Relaxed surfaces of TiZr2C3 (C2/m)

Miller indices refer to the conventional cell with roughly a = 5.6 Å, b = 9.7 Å, c = 5.6 Å, beta = 109.5°. A slab's termination, or an adsorbate's site, needn't be the most stable one. Unless it was free, the lattice is the bulk crystal's, which may come from another functional.

A (10-1) slab (30 C, 10 Ti and 20 Zr atoms), relaxed in r2SCAN:
60
Lattice="6.4946 0 0 0 9.7558 0 0 0 24.2816" pbc="T T F"
C 1.54 0 7.55
C 4.906 3.206 7.534
C 4.906 6.549 7.534
C 4.961 0 7.562
Zr 3.244 1.621 7.587
C 1.593 3.205 7.604
Zr 0.016 4.878 7.581
Zr 3.235 4.878 7.592
C 1.593 6.55 7.604
Zr 3.244 8.135 7.587
Ti 0.013 1.604 7.724
Ti 0.013 8.152 7.724
C 0.035 1.662 9.802
Ti 1.632 3.257 9.844
C 0.074 4.878 9.816
C 3.182 4.878 9.807
Ti 1.632 6.499 9.844
C 0.035 8.094 9.802
Zr 1.643 0 9.869
Zr 4.859 0 9.865
C 3.223 1.661 9.86
Zr 4.87 3.254 9.857
Zr 4.87 6.501 9.857
C 3.223 8.095 9.86
C 1.7 0 12.142
C 4.811 0 12.14
Zr 0.008 1.629 12.141
Ti 3.256 1.637 12.141
C 1.665 3.216 12.092
Zr 0.008 4.878 12.141
Zr 3.256 4.878 12.141
C 1.665 6.539 12.092
Zr 0.008 8.127 12.141
Ti 3.256 8.118 12.141
C 4.847 3.216 12.19
C 4.847 6.539 12.19
Zr 1.652 0 14.417
Zr 4.869 0 14.413
C 3.288 1.661 14.422
Zr 1.641 3.254 14.425
Ti 4.879 3.257 14.438
Zr 1.641 6.501 14.425
Ti 4.879 6.499 14.438
C 3.288 8.095 14.422
C 6.476 1.662 14.48
C 3.329 4.878 14.475
C 6.437 4.878 14.465
C 6.476 8.094 14.48
Ti 0.004 1.604 16.557
Ti 0.004 8.152 16.557
C 1.55 0 16.72
C 4.971 0 16.732
Zr 3.268 1.621 16.694
C 1.605 3.206 16.748
C 4.918 3.205 16.677
Zr 0.001 4.878 16.701
Zr 3.276 4.878 16.69
C 1.605 6.549 16.748
C 4.918 6.55 16.677
Zr 3.268 8.135 16.694

A (131) slab (30 C, 10 Ti and 20 Zr atoms), relaxed in r2SCAN:
60
Lattice="7.2635 0 0 2.8957 8.7216 0 0 0 24.2901" pbc="T T F"
C 1.82 1.872 7.539
C 6.216 7.603 7.532
C 6.156 0.31 7.609
Zr 4.003 1.096 7.574
Zr 6.904 2.557 7.593
C 4.663 3.294 7.61
C 7.691 4.76 7.573
Zr 5.436 5.441 7.591
C 3.181 6.136 7.556
Zr 3.947 8.341 7.595
Ti 2.533 4.023 7.736
Ti 8.359 6.883 7.732
Ti 6.173 0.372 9.842
C 4.049 1.12 9.815
C 6.836 2.514 9.814
Ti 4.721 3.269 9.847
C 2.584 3.981 9.81
C 8.353 6.946 9.808
Zr 1.81 1.809 9.86
Zr 7.603 4.718 9.876
C 5.429 5.405 9.867
Zr 3.272 6.18 9.88
Zr 6.158 7.632 9.855
C 3.938 8.374 9.855
C 6.226 0.348 12.09
Zr 3.997 1.094 12.121
Zr 6.899 2.545 12.145
C 4.731 3.318 12.097
Ti 5.443 5.449 12.144
Zr 8.347 6.905 12.145
C 6.107 7.603 12.138
Ti 3.988 8.362 12.147
C 1.805 1.771 12.193
Zr 2.538 3.995 12.169
C 7.573 4.741 12.2
C 3.324 6.208 12.152
Zr 6.196 0.371 14.414
Ti 1.814 1.821 14.443
Zr 4.725 3.28 14.431
Ti 7.626 4.717 14.448
C 5.493 5.437 14.436
Zr 3.273 6.179 14.435
Zr 6.159 7.631 14.411
C 4.002 8.406 14.423
C 3.952 1.109 14.48
C 6.963 2.575 14.476
C 2.487 3.97 14.475
C 8.341 6.865 14.482
Ti 4.002 1.066 16.554
Ti 8.336 6.927 16.558
C 6.108 0.329 16.717
C 1.872 1.796 16.68
Zr 6.895 2.532 16.697
Zr 2.533 3.993 16.717
C 7.643 4.78 16.681
Zr 5.484 5.47 16.696
C 6.25 7.675 16.734
Zr 3.995 8.37 16.7
C 4.715 3.217 16.751
C 3.215 6.207 16.759
